Relaxed crystal structures

Ge2Ta2O7 (Cmc21), relaxed in HSE06:
{"group": "Cmc2_1", "cell": {"a": 3.901, "b": 26.226, "c": 5.712}, "sites": [["Ge", "4a", 0, 0.0669, 0], ["Ge", "4a", 0, 0.2139, 0.3435], ["Ta", "4a", 0, 0.3383, 0.4027], ["Ta", "4a", 0, 0.4453, 0.9331], ["O", "4a", 0, 0.0572, 0.3494], ["O", "4a", 0, 0.1488, 0.9311], ["O", "4a", 0, 0.2789, 0.2123], ["O", "4a", 0, 0.2972, 0.6738], ["O", "4a", 0, 0.3877, 0.1224], ["O", "4a", 0, 0.4057, 0.6037], ["O", "4a", 0, 0.4946, 0.1614]]}

Pb2Ta2O7 (Cmc21), relaxed in HSE06:
{"group": "Cmc2_1", "cell": {"a": 3.962, "b": 27.146, "c": 5.826}, "sites": [["Pb", "4a", 0, 0.0557, 0], ["Pb", "4a", 0, 0.214, 0.4805], ["Ta", "4a", 0, 0.3401, 0.4726], ["Ta", "4a", 0, 0.4437, 0.9749], ["O", "4a", 0, 0.0513, 0.4305], ["O", "4a", 0, 0.1498, 0.964], ["O", "4a", 0, 0.2895, 0.2497], ["O", "4a", 0, 0.294, 0.7075], ["O", "4a", 0, 0.3954, 0.1963], ["O", "4a", 0, 0.4022, 0.6852], ["O", "4a", 0, 0.4984, 0.1851]]}

Ta2Si2O7 (Cmc21), relaxed in HSE06:
{"group": "Cmc2_1", "cell": {"a": 3.869, "b": 25.704, "c": 5.643}, "sites": [["Si", "4a", 0, 0.072, 0], ["Si", "4a", 0, 0.2118, 0.3162], ["Ta", "4a", 0, 0.3376, 0.3869], ["Ta", "4a", 0, 0.4457, 0.9207], ["O", "4a", 0, 0.0623, 0.3175], ["O", "4a", 0, 0.1463, 0.9366], ["O", "4a", 0, 0.2731, 0.2153], ["O", "4a", 0, 0.2984, 0.6724], ["O", "4a", 0, 0.3846, 0.1022], ["O", "4a", 0, 0.4065, 0.5782], ["O", "4a", 0, 0.4942, 0.1542]]}

Sn2Ta2O7 (Cmc21), relaxed in HSE06:
{"group": "Cmc2_1", "cell": {"a": 3.942, "b": 26.738, "c": 5.826}, "sites": [["Sn", "4a", 0, 0.0603, 0], ["Sn", "4a", 0, 0.2114, 0.4015], ["Ta", "4a", 0, 0.3386, 0.4313], ["Ta", "4a", 0, 0.4436, 0.9541], ["O", "4a", 0, 0.0547, 0.3868], ["O", "4a", 0, 0.1504, 0.9439], ["O", "4a", 0, 0.283, 0.2332], ["O", "4a", 0, 0.296, 0.6879], ["O", "4a", 0, 0.3907, 0.1571], ["O", "4a", 0, 0.4038, 0.6418], ["O", "4a", 0, 0.4967, 0.1621]]}

Sn2Nb2O7 (Cmc21), relaxed in HSE06:
{"group": "Cmc2_1", "cell": {"a": 3.91, "b": 26.787, "c": 5.938}, "sites": [["Sn", "4a", 0, 0.0577, 0], ["Sn", "4a", 0, 0.2105, 0.4081], ["Nb", "4a", 0, 0.338, 0.4402], ["Nb", "4a", 0, 0.4386, 0.9529], ["O", "4a", 0, 0.0569, 0.3722], ["O", "4a", 0, 0.1509, 0.9461], ["O", "4a", 0, 0.2819, 0.2492], ["O", "4a", 0, 0.2979, 0.697], ["O", "4a", 0, 0.3875, 0.1514], ["O", "4a", 0, 0.4048, 0.6301], ["O", "4a", 0, 0.4937, 0.1305]]}

Pb2Nb2O7 (Cmc21), relaxed in HSE06:
{"group": "Cmc2_1", "cell": {"a": 3.933, "b": 27.093, "c": 5.926}, "sites": [["Pb", "4a", 0, 0.0537, 0], ["Pb", "4a", 0, 0.2126, 0.5123], ["Nb", "4a", 0, 0.3387, 0.4869], ["Nb", "4a", 0, 0.4401, 0.9725], ["O", "4a", 0, 0.0532, 0.4102], ["O", "4a", 0, 0.1511, 0.9603], ["O", "4a", 0, 0.287, 0.269], ["O", "4a", 0, 0.2956, 0.7219], ["O", "4a", 0, 0.392, 0.1793], ["O", "4a", 0, 0.403, 0.668], ["O", "4a", 0, 0.4958, 0.1592]]}
